Relaxed structures from a DFT study of gaseous SbMe2; name: dimethylantimony

They can include metastable forms and fragments. An ion may have rearranged or come apart. Learned potentials proposed many of the starting structures.

The neutral form of SbMe2 (2 C, 6 H and 1 Sb atoms, doublet), relaxed in ωB97X-D3(BJ):
9
pbc="F F F"
Sb -1.354 0.503 -0.334
C 0.43 0.194 -1.492
H 1.245 0.795 -1.083
H 0.718 -0.858 -1.453
H 0.265 0.48 -2.531
C -0.447 -0.188 1.488
H -1.162 -0.14 2.31
H -0.112 -1.22 1.365
H 0.417 0.434 1.729

The cation of SbMe2 (2 C, 6 H and 1 Sb atoms, charge +1, singlet), relaxed in ωB97X-D3(BJ):
9
pbc="F F F"
Sb -0.939 1.06 0.145
C -1.176 -0.989 -0.237
H -2.173 -1.217 -0.607
H -0.403 -1.345 -0.92
H -1.029 -1.497 0.726
C 1.156 1.012 0.239
H 1.507 0.941 -0.8
H 1.56 1.917 0.689
H 1.496 0.117 0.765

The anion of SbMe2 (2 C, 6 H and 1 Sb atoms, charge -1, singlet), relaxed in ωB97X-D3(BJ):
9
pbc="F F F"
Sb -1.39 0.533 -0.362
C 0.464 0.199 -1.493
H 1.286 0.795 -1.086
H 0.749 -0.857 -1.477
H 0.305 0.497 -2.534
C -0.466 -0.198 1.493
H -1.203 -0.155 2.3
H -0.135 -1.235 1.385
H 0.391 0.421 1.775
